Relaxed point defects in SrHfGeO5 (C2/c)

Each is one defect in a periodic cell, named by the atoms that it adds and removes. Nearby atoms may have rearranged, and its site needn't be the most stable one. Unless it was free, the lattice is the bulk crystal's, which may come from another functional.

One interstitial Ag atom (AgGe8Hf8O40Sr8), relaxed in r2SCAN with the lattice free:
65
Lattice="0.0778 -9.3409 -0.022 -6.4243 -13.94 6.908 -20.1992 -41.8451 6.8473" pbc="T T T"
Ge -4.06 -16.959 1.744
Sr -4.148 -10.951 1.742
O -3.811 -13.343 1.788
O -6.386 -22.642 2.411
O -5.143 -15.949 2.689
O -3.325 -8.772 2.795
Hf -8.324 -18.578 3.41
Hf -4.791 -13.977 3.435
O -6.393 -19.189 4.043
O -11.396 -30.604 4.138
O -4.557 -11.995 4.229
O -7.985 -26.001 4.3
O -10.209 -23.949 4.48
O -12.762 -33.202 5.031
Ge -12.489 -29.586 5.07
Ge -5.596 -20.32 5.131
O -9.095 -19.318 5.148
O -5.665 -14.592 5.139
Sr -12.546 -26.262 5.181
Sr -5.684 -17.012 5.243
Ge -9.048 -25.021 5.287
Sr -9.308 -21.701 5.583
O -17.024 -44.608 6.012
O -13.616 -30.612 5.968
O -6.71 -21.311 6.086
O -10.175 -26.021 6.211
O -11.689 -28.599 6.312
O -15.225 -33.193 6.363
O -8.228 -23.925 6.389
Hf -20.123 -41.805 6.833
Hf -16.679 -37.203 6.784
Hf -13.27 -32.558 6.866
Hf -9.717 -27.924 6.883
O -14.669 -36.487 7.136
O -18.2 -41.175 7.421
O -11.284 -31.882 7.41
O -7.827 -17.933 7.362
O -19.733 -43.75 7.626
O -16.257 -39.121 7.63
O -12.792 -34.45 7.56
O -9.434 -20.528 7.774
Sr -13.658 -29.425 8.178
Sr -17.303 -43.425 8.448
Ge -13.939 -35.491 8.448
O -20.816 -50.468 8.546
Sr -20.806 -48.08 8.492
Ge -20.895 -44.752 8.501
Ge -17.379 -40.113 8.577
O -17.375 -36.546 8.598
O -13.943 -31.774 8.594
O -15.013 -34.345 9.323
O -21.894 -53.109 9.461
O -18.508 -39.108 9.502
O -20.078 -45.882 9.576
O -16.596 -41.25 9.666
Ag -15.333 -37.047 9.851
Hf -21.581 -51.158 10.267
Hf -18.261 -46.491 10.302
O -19.725 -42.372 10.943
O -23.103 -56.412 10.976
O -21.293 -49.198 11.066
O -22.384 -51.86 11.976
Sr -22.385 -54.245 12.08
Ge -22.364 -48.205 12.058
O -24.96 -61.101 13.12

F in place of one O atom (FGe10Hf10O49Sr10, charge -1), loosely relaxed in r2SCAN:
80
Lattice="6.4934 4.6574 -6.8767 7.4484 4.6574 6.9051 10.4563 -4.6574 0.0213" pbc="T T T"
O 16.086 0.608 -5.21
Ge 12.708 1.69 -5.163
Sr 9.173 3.105 -5.01
O 4.594 2.637 -4.211
O 11.628 2.729 -4.216
O 13.436 0.522 -4.041
O 10.065 5.264 -4.013
Hf 8.505 -0.003 -3.423
Hf 15.399 -0.027 -3.447
Hf 12.05 4.63 -3.393
O 15.752 1.86 -2.864
O 6.901 4.032 -2.885
O 10.393 -0.663 -2.793
O 13.874 4.035 -2.746
O 8.824 1.945 -2.618
O 12.327 6.6 -2.645
Sr 11.292 1.559 -1.815
Ge 11.207 -1.743 -1.669
O 7.766 -0.672 -1.699
O 14.701 -0.697 -1.692
Sr 4.219 1.583 -1.689
Sr 18.049 1.629 -1.668
Ge 21.644 2.933 -1.687
Ge 7.695 2.966 -1.706
O 11.124 3.969 -1.742
O 18.087 4.062 -1.653
Sr 14.711 6.226 -1.711
Ge 14.921 2.946 -1.583
O 6.596 1.945 -0.75
O 13.554 1.862 -0.799
O 10.046 6.594 -0.776
O 10.076 -2.746 -0.741
O 17.075 6.661 -0.705
O 5.082 -0.581 -0.613
O 22.458 4.027 -0.558
O 8.469 4.086 -0.568
O 12.014 -0.643 -0.541
Hf 6.986 0.002 0.015
Hf 13.92 0.024 0.006
Hf 10.419 4.641 -0.014
Hf 13.94 9.289 0.019
Hf 17.436 4.759 0.122
F 15.34 4.88 0.233
O 19.402 5.295 0.517
O 1.887 0.61 0.632
O 8.895 0.584 0.617
O 15.866 0.595 0.619
O 12.331 5.262 0.596
O 14.3 -1.957 0.803
O 7.341 -1.945 0.786
O 10.811 2.713 0.772
O 17.744 2.762 0.797
O 14.29 7.39 0.819
Sr 13.236 3.072 1.625
O 6.227 0.673 1.731
Ge 9.708 1.698 1.726
Ge 16.666 1.707 1.746
Sr 20.156 3.05 1.706
Sr 6.2 3.07 1.733
O 9.65 5.319 1.71
Ge 13.182 6.34 1.724
Sr 9.692 -1.631 1.765
O 13.196 0.663 1.769
Ge 2.745 1.703 1.753
O 17.074 5.389 1.989
O 12.074 -1.948 2.731
O 8.587 2.71 2.667
O 15.554 2.74 2.672
O 14.067 5.255 2.819
O 10.512 0.611 2.873
O 17.474 0.619 2.891
Hf 12.417 0.009 3.483
Hf 8.949 4.651 3.45
O 14.327 -0.61 4.079
O 10.86 4.058 4.058
O 12.801 1.956 4.238
O 19.773 1.911 4.278
O 8.163 3.961 5.148
Sr 15.15 1.575 5.225
Ge 11.698 2.971 5.187

F in place of one O atom (FGe10Hf10O49Sr10, atomic moments summing to 0.8 μB), loosely relaxed in r2SCAN:
80
Lattice="6.4934 4.6574 -6.8767 7.4484 4.6574 6.9051 10.4563 -4.6574 0.0213" pbc="T T T"
O 16.147 0.626 -5.188
Ge 12.754 1.706 -5.134
Sr 9.18 3.095 -5.038
O 4.626 2.653 -4.221
O 11.632 2.714 -4.203
O 13.496 0.546 -4.021
O 10.075 5.263 -4.023
Hf 15.442 -0.051 -3.452
Hf 11.998 4.648 -3.409
O 6.925 4.033 -2.878
O 10.401 -0.644 -2.828
O 15.789 1.883 -2.818
O 13.893 4.047 -2.754
O 12.326 6.603 -2.652
O 8.825 1.93 -2.631
Sr 14.749 6.255 -1.77
Ge 11.209 -1.737 -1.7
O 7.755 -0.686 -1.7
O 14.71 -0.675 -1.693
Sr 4.227 1.587 -1.704
Sr 11.203 1.557 -1.728
Sr 18.104 1.604 -1.671
Ge 14.753 2.864 -1.69
Ge 21.656 2.934 -1.675
Ge 7.712 2.955 -1.705
O 11.154 3.968 -1.735
O 17.983 4.028 -1.695
O 10.09 -2.75 -0.765
O 6.598 1.944 -0.755
O 13.52 1.881 -0.782
O 10.062 6.593 -0.763
O 17.093 6.663 -0.687
O 5.084 -0.572 -0.609
O 12.015 -0.649 -0.552
O 22.481 4.023 -0.55
O 8.494 4.066 -0.565
F 15.429 4.544 -0.138
Hf 6.991 0.006 0.012
Hf 13.923 -0.01 0.024
Hf 10.439 4.645 -0.007
Hf 13.953 9.284 0.01
Hf 17.53 4.769 0.11
O 1.908 0.602 0.619
O 8.915 0.6 0.576
O 15.849 0.618 0.611
O 12.356 5.237 0.595
O 19.446 5.286 0.559
O 14.311 -1.955 0.801
O 7.367 -1.935 0.798
O 10.815 2.712 0.771
O 17.749 2.763 0.785
O 14.315 7.354 0.787
Sr 9.742 -1.614 1.706
O 6.262 0.668 1.747
Ge 2.746 1.7 1.739
Ge 9.703 1.701 1.716
Ge 16.667 1.716 1.742
Sr 6.229 3.075 1.704
O 9.688 5.324 1.715
Ge 13.195 6.33 1.709
O 13.166 0.643 1.763
Sr 20.166 3.046 1.752
Sr 13.155 3.054 1.761
O 16.896 5.375 1.888
O 12.086 -1.959 2.727
O 8.588 2.715 2.662
O 15.544 2.722 2.678
O 14.05 5.239 2.819
O 10.498 0.615 2.869
O 17.49 0.617 2.865
Hf 8.955 4.66 3.438
Hf 12.406 -0.005 3.488
Hf 15.934 4.637 3.478
O 10.881 4.049 4.037
O 14.296 -0.609 4.125
O 19.783 1.928 4.249
O 12.794 1.936 4.256
Sr 15.154 1.567 5.238
Ge 11.7 2.98 5.194
O 8.201 3.977 5.151

F in place of one O atom (FGe24Hf24O119Sr24, charge +1), loosely relaxed in r2SCAN:
192
Lattice="0.9551 0 13.7818 9.9788 -9.3149 -6.8696 9.9788 9.3149 -6.8696" pbc="T T T"
O 19.208 0.679 -12.02
O 16.55 0.633 -10.874
Hf 18.47 -0.03 -10.311
O 15.342 -2.71 -9.521
O 14.22 -5.328 -8.571
Ge 14.213 -1.708 -8.578
O 17.699 -0.644 -8.572
O 14.239 3.978 -8.575
Sr 14.156 1.574 -8.543
O 13.097 -2.718 -7.629
O 16.556 1.962 -7.608
O 11.529 -5.265 -7.463
O 11.55 4.05 -7.463
O 15.025 -0.605 -7.445
Hf 13.455 -4.661 -6.855
Hf 13.467 4.657 -6.859
Hf 16.944 -0.015 -6.831
O 15.374 -4.051 -6.258
O 11.9 0.6 -6.279
O 18.867 0.619 -6.266
O 10.34 -1.937 -6.094
O 17.306 -1.942 -6.075
O 13.813 2.709 -6.085
O 10.344 7.373 -6.094
Sr 9.267 -6.234 -5.207
Ge 9.22 -2.946 -5.154
Ge 9.235 6.355 -5.15
O 12.684 -3.995 -5.135
Ge 16.19 -2.956 -5.126
Sr 12.706 -1.592 -5.141
O 9.227 0.671 -5.147
O 16.19 0.678 -5.124
Ge 12.7 1.697 -5.135
Sr 9.227 3.072 -5.146
O 12.726 5.326 -5.134
Sr 16.098 3.073 -4.999
O 11.593 -6.606 -4.18
O 8.106 -1.94 -4.197
O 15.072 -1.945 -4.182
O 11.589 2.709 -4.186
O 8.119 7.366 -4.196
O 10.02 -4.05 -4.019
O 6.556 0.603 -4.02
O 13.52 0.601 -4.004
O 10.045 5.259 -4.016
Hf 11.936 -4.657 -3.418
Hf 8.475 0.009 -3.426
Hf 15.44 -0.013 -3.403
Hf 5.015 4.658 -3.416
Hf 11.962 4.652 -3.417
O 13.832 -5.266 -2.776
O 6.932 -5.219 -2.831
O 10.396 -0.609 -2.825
O 17.364 -0.609 -2.814
O 13.896 4.037 -2.836
O 6.927 4.062 -2.832
O 10.402 8.708 -2.828
O 8.857 -7.369 -2.656
O 5.357 -2.711 -2.656
O 12.323 -2.728 -2.626
O 8.842 1.945 -2.649
O 15.802 1.93 -2.615
O 12.328 6.596 -2.643
Ge 7.609 -6.473 -1.832
Sr 11.216 -7.731 -1.699
O 11.076 -5.317 -1.714
Sr 14.711 -3.075 -1.703
Sr 7.742 -3.039 -1.736
Ge 4.236 -1.7 -1.712
Ge 11.213 -1.699 -1.692
Ge 18.18 -1.706 -1.681
O 7.723 -0.671 -1.706
O 14.69 -0.678 -1.682
Sr 4.228 1.587 -1.704
Sr 11.205 1.586 -1.688
Sr 18.171 1.579 -1.679
Ge 7.728 2.954 -1.699
Ge 14.689 2.951 -1.674
O 11.216 3.987 -1.692
Sr 7.729 6.251 -1.691
Ge 11.215 7.606 -1.694
O 3.128 -2.718 -0.764
O 6.605 1.944 -0.76
O 10.112 -2.724 -0.729
O 17.065 -2.714 -0.731
O 13.571 1.945 -0.728
O 10.092 6.602 -0.748
F 8.493 -5.341 -0.626
O 5.045 -0.599 -0.58
O 12.027 -0.607 -0.556
O 8.533 4.055 -0.564
O 18.989 -0.605 -0.545
O 15.5 4.055 -0.548
Hf 0.002 -0.002 -0.002
Hf 6.966 0.003 0.016
Hf 13.948 0.008 0.036
Hf 10.454 4.657 0.027
Hf 10.633 -4.604 0.077
O 5.422 -4.078 0.61
O 12.451 -4.046 0.648
O 1.919 0.61 0.598
O 8.889 0.6 0.612
O 15.87 0.613 0.635
O 12.378 5.259 0.62
O 10.803 -6.569 0.797
O 7.324 -1.951 0.775
O 14.331 -1.934 0.823
O 3.846 2.715 0.791
O 10.818 2.713 0.801
O 17.801 2.723 0.814
Ge 9.693 -7.6 1.745
O 9.592 -4.026 1.659
Ge 6.212 -2.954 1.736
Sr 2.729 -1.586 1.73
O 6.214 0.674 1.735
Ge 2.732 1.703 1.737
Ge 9.698 1.702 1.745
Sr 6.223 3.071 1.729
O 9.698 5.334 1.745
Ge 13.182 6.367 1.747
Sr 9.7 7.734 1.746
Sr 13.226 -6.267 1.792
Ge 13.242 -2.923 1.803
Sr 9.668 -1.586 1.754
Sr 16.696 -1.577 1.753
O 13.191 0.667 1.758
Ge 16.683 1.717 1.763
Sr 13.182 3.068 1.758
O 8.563 -6.599 2.681
O 12.058 -1.953 2.696
O 5.094 -1.937 2.673
O 8.586 2.715 2.694
O 15.569 2.724 2.717
O 12.066 7.373 2.695
O 10.515 -8.696 2.872
O 14.009 -4.052 2.922
O 7.007 -4.038 2.898
O 3.537 0.602 2.872
O 10.509 0.598 2.875
O 7.019 5.261 2.878
O 13.99 5.269 2.89
Hf 8.933 -4.662 3.46
Hf 5.463 0.002 3.455
Hf 12.425 0.002 3.476
Hf 8.948 4.659 3.467
Hf 15.885 4.678 3.472
O 10.867 -5.259 4.034
O 7.39 -0.608 4.039
O 14.349 -0.617 4.069
O 10.871 4.056 4.059
O 12.799 -7.366 4.235
O 9.314 -2.718 4.213
O 5.82 1.949 4.231
O 12.789 1.942 4.242
O 9.318 6.602 4.24
Ge 11.677 -6.358 5.176
O 8.188 -5.332 5.175
Sr 4.725 -3.074 5.167
Sr 11.671 -3.073 5.211
Ge 8.199 -1.709 5.172
O 4.721 -0.672 5.18
O 11.681 -0.676 5.193
Sr 8.193 1.585 5.186
Ge 4.71 2.949 5.194
Ge 11.677 2.955 5.194
O 8.196 3.987 5.188
Sr 11.687 6.241 5.194
O 10.565 -7.372 6.126
O 7.086 -2.716 6.125
O 3.588 1.947 6.143
O 10.562 1.945 6.141
O 2.043 -0.606 6.307
O 9.009 -0.613 6.311
O 5.523 4.053 6.32
Hf 7.445 -4.654 6.903
Hf 3.965 -0.004 6.901
Hf 10.927 0.002 6.909
Hf 7.447 4.657 6.911
O 9.369 -4.041 7.484
O 5.882 0.612 7.499
O 9.372 5.261 7.503
O 4.329 -1.947 7.674
O 7.814 2.717 7.686
O 6.706 -3.987 8.633
Sr 6.701 -1.58 8.617
O 3.209 0.665 8.623
Ge 6.7 1.706 8.633
O 6.689 5.335 8.632
O 5.591 2.717 9.59
Hf 2.457 -0.003 10.342
O 4.376 -0.604 10.937
O 1.703 -0.674 12.06

F in place of one O atom (FGe10Hf10O49Sr10, charge +1), relaxed in HSE06:
80
Lattice="6.4934 4.6574 -6.8767 7.4484 4.6574 6.9051 10.4563 -4.6574 0.0213" pbc="T T T"
O 16.196 0.68 -5.143
Ge 12.771 1.741 -5.096
Sr 9.2 3.064 -5.142
O 4.645 2.715 -4.216
O 11.608 2.722 -4.198
O 13.559 0.641 -3.969
O 10.036 5.258 -4.024
Hf 15.483 -0.032 -3.426
Hf 11.92 4.679 -3.431
O 10.39 -0.602 -2.845
O 6.924 4.053 -2.838
O 13.892 4.079 -2.811
O 8.832 1.937 -2.684
O 15.827 1.939 -2.636
O 12.309 6.606 -2.647
Ge 14.58 2.835 -1.822
Ge 11.213 -1.702 -1.723
O 7.718 -0.674 -1.719
O 14.702 -0.652 -1.689
Sr 4.245 1.591 -1.715
Sr 18.19 1.587 -1.675
Ge 7.736 2.949 -1.718
Ge 21.662 2.956 -1.667
O 11.243 3.974 -1.696
O 18.058 3.996 -1.694
Sr 14.71 6.279 -1.733
Sr 11.137 1.577 -1.631
O 10.11 -2.72 -0.775
O 6.623 1.946 -0.769
O 13.56 1.949 -0.731
O 10.101 6.601 -0.74
O 17.093 6.592 -0.714
O 5.059 -0.597 -0.587
O 12.022 -0.615 -0.584
O 8.565 4.044 -0.605
F 15.472 3.975 -0.629
O 22.491 4.058 -0.564
Hf 6.976 0.008 0.009
Hf 13.939 -0.022 0.048
Hf 10.472 4.657 0.017
Hf 17.603 4.712 0.092
O 1.913 0.6 0.613
O 8.898 0.621 0.587
O 15.847 0.613 0.641
O 12.393 5.237 0.633
O 19.407 5.265 0.689
O 7.358 -1.93 0.795
O 14.299 -1.945 0.812
O 10.806 2.72 0.803
O 17.768 2.745 0.81
O 14.296 7.366 0.791
Sr 9.767 -1.578 1.654
O 6.241 0.669 1.744
Ge 2.727 1.699 1.729
Ge 9.694 1.705 1.738
Sr 6.238 3.072 1.716
O 9.723 5.327 1.741
O 16.563 5.288 1.668
Ge 13.2 6.348 1.744
O 13.157 0.664 1.753
Ge 16.669 1.71 1.758
Sr 20.19 3.049 1.82
Sr 13.102 3.062 1.87
O 12.083 -1.949 2.705
O 8.59 2.715 2.692
O 15.548 2.709 2.7
O 10.508 0.606 2.857
O 17.505 0.617 2.867
O 13.991 5.266 2.898
Hf 12.417 -0.009 3.478
Hf 15.911 4.648 3.468
Hf 8.957 4.66 3.455
O 14.306 -0.608 4.121
O 10.882 4.041 4.057
O 19.778 1.95 4.24
O 12.788 1.923 4.274
Sr 15.188 1.584 5.18
Ge 11.69 2.963 5.203
O 8.22 3.986 5.181
Hf 7.448 4.654 6.897

F in place of one O atom (FGe10Hf10O49Sr10, atomic moments summing to 0.8 μB), loosely relaxed in HSE06:
80
Lattice="6.4934 4.6574 -6.8767 7.4484 4.6574 6.9051 10.4563 -4.6574 0.0213" pbc="T T T"
O 16.152 0.621 -5.187
Ge 12.755 1.705 -5.134
Sr 9.179 3.091 -5.039
O 4.634 2.652 -4.222
O 11.642 2.718 -4.206
O 13.502 0.541 -4.038
O 10.077 5.258 -4.038
Hf 15.441 -0.051 -3.454
Hf 11.994 4.651 -3.413
O 6.915 4.034 -2.859
O 10.395 -0.642 -2.813
O 15.777 1.88 -2.811
O 13.883 4.054 -2.738
O 8.817 1.931 -2.63
O 12.315 6.601 -2.648
Sr 14.747 6.266 -1.768
Ge 11.208 -1.737 -1.702
O 7.755 -0.685 -1.7
O 14.71 -0.676 -1.694
Sr 4.229 1.593 -1.701
Sr 11.202 1.563 -1.73
Sr 18.108 1.611 -1.672
Ge 14.736 2.858 -1.699
Ge 21.655 2.936 -1.674
Ge 7.712 2.956 -1.703
O 11.155 3.967 -1.736
O 17.985 4.027 -1.695
O 10.099 -2.751 -0.765
O 6.607 1.945 -0.753
O 13.522 1.873 -0.785
O 10.071 6.592 -0.763
O 17.105 6.664 -0.69
O 12.02 -0.651 -0.567
O 5.093 -0.569 -0.627
O 22.487 4.026 -0.565
O 8.502 4.07 -0.581
F 15.436 4.554 -0.151
Hf 6.992 0.007 0.013
Hf 13.922 -0.014 0.025
Hf 10.44 4.645 -0.008
Hf 13.952 9.284 0.011
Hf 17.526 4.768 0.108
O 1.902 0.603 0.632
O 8.91 0.596 0.593
O 15.842 0.614 0.626
O 12.349 5.233 0.615
O 19.438 5.288 0.573
O 14.301 -1.954 0.805
O 7.359 -1.934 0.798
O 10.809 2.714 0.775
O 17.744 2.763 0.784
O 14.307 7.356 0.789
Sr 9.735 -1.63 1.71
O 6.264 0.669 1.747
Ge 2.744 1.699 1.741
Ge 9.704 1.699 1.717
Ge 16.667 1.715 1.739
Sr 20.169 3.044 1.75
Sr 6.225 3.065 1.706
O 9.69 5.325 1.716
Ge 13.197 6.328 1.711
O 13.167 0.643 1.764
Sr 13.161 3.047 1.757
O 16.897 5.377 1.888
O 12.091 -1.955 2.723
O 8.596 2.717 2.66
O 15.554 2.723 2.678
O 17.5 0.615 2.845
O 14.058 5.235 2.804
O 10.507 0.609 2.851
Hf 8.957 4.659 3.441
Hf 12.407 -0.005 3.49
Hf 15.936 4.638 3.479
O 14.291 -0.604 4.142
O 10.878 4.055 4.05
O 19.777 1.927 4.249
O 12.788 1.935 4.257
Sr 15.156 1.575 5.239
Ge 11.702 2.983 5.191
O 8.2 3.978 5.151

F in place of one O atom (FGe10Hf10O49Sr10, charge -1), loosely relaxed in HSE06:
80
Lattice="6.4934 4.6574 -6.8767 7.4484 4.6574 6.9051 10.4563 -4.6574 0.0213" pbc="T T T"
O 16.091 0.603 -5.207
Ge 12.71 1.688 -5.163
Sr 9.179 3.095 -5.013
O 4.603 2.635 -4.214
O 11.639 2.729 -4.216
O 13.444 0.518 -4.056
O 10.064 5.257 -4.029
Hf 8.506 -0.004 -3.425
Hf 15.4 -0.03 -3.447
Hf 12.043 4.633 -3.398
O 15.74 1.859 -2.855
O 6.894 4.033 -2.865
O 10.385 -0.659 -2.778
O 13.862 4.04 -2.732
O 8.814 1.944 -2.619
O 12.317 6.597 -2.642
Sr 11.291 1.562 -1.818
Ge 11.204 -1.743 -1.671
O 7.765 -0.672 -1.699
O 14.702 -0.698 -1.692
Sr 4.219 1.593 -1.687
Sr 18.052 1.637 -1.666
Ge 21.644 2.935 -1.687
Ge 7.696 2.966 -1.704
O 11.13 3.967 -1.741
O 18.084 4.065 -1.652
Sr 14.709 6.243 -1.718
Ge 14.909 2.947 -1.582
O 6.604 1.944 -0.75
O 13.558 1.854 -0.803
O 10.057 6.593 -0.775
O 10.082 -2.747 -0.743
O 17.088 6.662 -0.71
O 5.092 -0.576 -0.634
O 12.018 -0.645 -0.556
O 22.462 4.027 -0.57
O 8.476 4.09 -0.583
Hf 6.988 0.004 0.017
Hf 13.919 0.016 0.006
Hf 10.418 4.64 -0.015
Hf 13.938 9.289 0.016
Hf 17.44 4.764 0.127
F 15.351 4.896 0.213
O 19.399 5.294 0.53
O 1.879 0.608 0.649
O 8.891 0.581 0.632
O 15.857 0.595 0.634
O 12.326 5.255 0.615
O 14.29 -1.958 0.807
O 7.334 -1.945 0.788
O 10.805 2.716 0.776
O 17.736 2.764 0.795
O 14.282 7.394 0.823
Sr 13.238 3.063 1.628
O 6.231 0.672 1.732
Ge 9.708 1.698 1.724
Ge 16.666 1.708 1.744
Sr 20.155 3.046 1.705
Sr 6.193 3.059 1.734
O 9.654 5.32 1.711
Ge 13.185 6.337 1.724
Sr 9.687 -1.646 1.766
O 13.195 0.663 1.768
Ge 2.741 1.702 1.756
O 17.069 5.389 1.99
O 12.077 -1.944 2.728
O 8.596 2.713 2.663
O 15.561 2.739 2.669
O 14.071 5.25 2.806
O 10.518 0.608 2.855
O 17.483 0.617 2.868
Hf 12.418 0.008 3.483
Hf 8.95 4.653 3.453
O 14.322 -0.604 4.096
O 10.858 4.063 4.07
O 12.796 1.952 4.24
O 19.766 1.91 4.28
O 8.164 3.965 5.148
Sr 15.152 1.583 5.231
Ge 11.701 2.974 5.183

Sb in place of one Hf atom (Ge10Hf9O50SbSr10, charge +1), loosely relaxed in r2SCAN:
80
Lattice="6.4934 4.6574 -6.8767 7.4484 4.6574 6.9051 10.4563 -4.6574 0.0213" pbc="T T T"
O 16.243 0.629 -5.21
Ge 12.717 1.711 -5.155
Sr 9.254 3.052 -5.153
O 4.621 2.734 -4.237
O 11.606 2.711 -4.191
O 13.561 0.614 -4.041
O 10.027 5.251 -4.049
Hf 8.479 0 -3.429
Hf 15.448 -0.008 -3.402
Hf 11.959 4.653 -3.428
O 6.912 4.054 -2.85
O 10.387 -0.644 -2.806
O 13.885 4.044 -2.847
O 8.847 1.946 -2.661
O 15.814 1.939 -2.682
O 12.342 6.605 -2.636
Ge 11.222 -1.729 -1.683
O 7.719 -0.657 -1.708
O 14.695 -0.673 -1.716
Sr 4.266 1.573 -1.732
Sr 11.196 1.58 -1.683
Sr 18.19 1.584 -1.684
Ge 14.693 2.939 -1.714
Ge 7.733 2.96 -1.713
Ge 21.7 2.964 -1.665
O 11.207 3.993 -1.698
O 18.19 3.977 -1.692
Sr 14.726 6.216 -1.733
O 13.583 1.924 -0.767
O 6.617 1.956 -0.758
O 10.104 -2.775 -0.719
O 10.128 6.634 -0.72
O 17.061 6.592 -0.735
O 5.052 -0.607 -0.577
O 15.511 4.038 -0.584
O 8.549 4.065 -0.583
O 12.009 -0.626 -0.546
O 22.525 4.095 -0.517
Hf 6.973 0.013 0.017
Hf 13.939 -0.009 0.028
Hf 17.431 4.644 0.03
Hf 10.465 4.667 0.018
O 1.878 0.564 0.565
O 8.893 0.62 0.629
O 15.854 0.593 0.63
O 12.395 5.282 0.594
O 19.352 5.265 0.621
O 14.276 -1.976 0.767
O 7.344 -1.936 0.78
O 10.821 2.734 0.813
O 17.786 2.701 0.804
O 14.301 7.434 0.765
O 6.214 0.68 1.737
O 13.196 0.664 1.743
Ge 2.704 1.694 1.712
Sr 6.213 3.073 1.73
Sr 13.208 3.077 1.729
Ge 13.184 6.386 1.728
Sr 9.678 -1.557 1.775
Ge 9.711 1.718 1.76
Ge 16.67 1.698 1.759
Sr 20.135 3.086 1.779
O 9.708 5.332 1.762
O 16.686 5.315 1.755
O 12.06 -1.947 2.682
O 8.59 2.719 2.728
O 15.557 2.712 2.707
O 10.518 0.614 2.894
O 17.493 0.603 2.896
O 14.02 5.301 2.851
Hf 8.956 4.666 3.449
Hf 12.445 0.004 3.473
O 14.376 -0.593 4.097
O 10.844 4.044 4.085
O 12.799 1.947 4.237
O 19.785 1.924 4.282
Sr 15.153 1.606 5.2
Ge 11.687 2.947 5.2
O 8.163 4.028 5.255
Sb 7.451 4.658 6.901

Sb in place of one Hf atom (Ge10Hf9O50SbSr10, charge -1), loosely relaxed in r2SCAN:
80
Lattice="6.4934 4.6574 -6.8767 7.4484 4.6574 6.9051 10.4563 -4.6574 0.0213" pbc="T T T"
Sr 9.231 3.082 -5.164
Ge 12.709 1.707 -5.121
O 16.39 0.71 -4.982
O 4.653 2.711 -4.209
O 11.603 2.713 -4.166
O 13.552 0.578 -4.042
O 10.041 5.266 -4.008
Hf 8.483 -0.007 -3.418
Hf 15.459 -0.027 -3.414
Hf 11.955 4.673 -3.406
O 10.424 -0.533 -2.866
O 6.929 4.024 -2.812
O 13.877 4.068 -2.82
O 8.839 1.926 -2.632
O 15.776 1.945 -2.623
O 12.305 6.606 -2.608
Ge 11.227 -1.629 -1.719
O 7.697 -0.691 -1.708
Sr 11.222 1.59 -1.699
Ge 7.704 2.911 -1.683
Ge 21.533 2.894 -1.69
Ge 14.683 2.969 -1.682
O 11.223 3.962 -1.698
O 18.236 3.956 -1.656
Sr 14.681 6.248 -1.655
O 14.785 -0.669 -1.639
Sr 18.071 1.539 -1.62
Sr 4.168 1.584 -1.611
O 9.956 6.43 -0.896
O 6.574 1.902 -0.755
O 17.076 6.584 -0.774
O 10.045 -2.451 -0.711
O 13.581 1.974 -0.711
O 5.034 -0.628 -0.558
O 12.11 -0.534 -0.628
O 15.529 4.063 -0.571
O 8.502 3.972 -0.506
O 22.011 3.926 -0.355
Sb 10.469 -4.634 0.01
Hf 6.962 -0.019 0.017
Hf 13.981 0.036 0.046
Hf 10.429 4.606 0.015
Hf 17.432 4.669 0.041
O 2.035 0.633 0.522
O 8.878 0.595 0.613
O 15.917 0.634 0.638
O 12.348 5.243 0.63
O 19.319 5.314 0.636
O 7.339 -1.948 0.811
O 14.328 -1.9 0.847
O 10.825 2.676 0.789
O 17.822 2.731 0.835
O 14.376 7.261 0.817
Sr 20.32 3.103 1.51
Sr 9.707 -1.588 1.747
O 6.212 0.672 1.743
Ge 2.744 1.72 1.737
Ge 9.694 1.691 1.744
O 9.731 5.363 1.717
O 13.199 0.682 1.765
Ge 16.72 1.718 1.794
Sr 6.226 3.084 1.772
Sr 13.148 3.073 1.829
O 16.663 5.332 1.754
Ge 13.201 6.327 1.758
O 12.069 -1.937 2.692
O 8.595 2.732 2.662
O 15.579 2.706 2.728
O 10.519 0.602 2.883
O 17.514 0.605 2.931
O 13.998 5.226 2.9
Hf 12.443 -0.019 3.476
Hf 9.004 4.685 3.462
O 14.376 -0.642 3.972
O 10.992 4.062 3.966
O 12.83 1.915 4.27
O 19.77 1.952 4.289
Ge 11.695 2.954 5.169
O 8.462 3.915 5.171
Sr 15.195 1.537 5.26
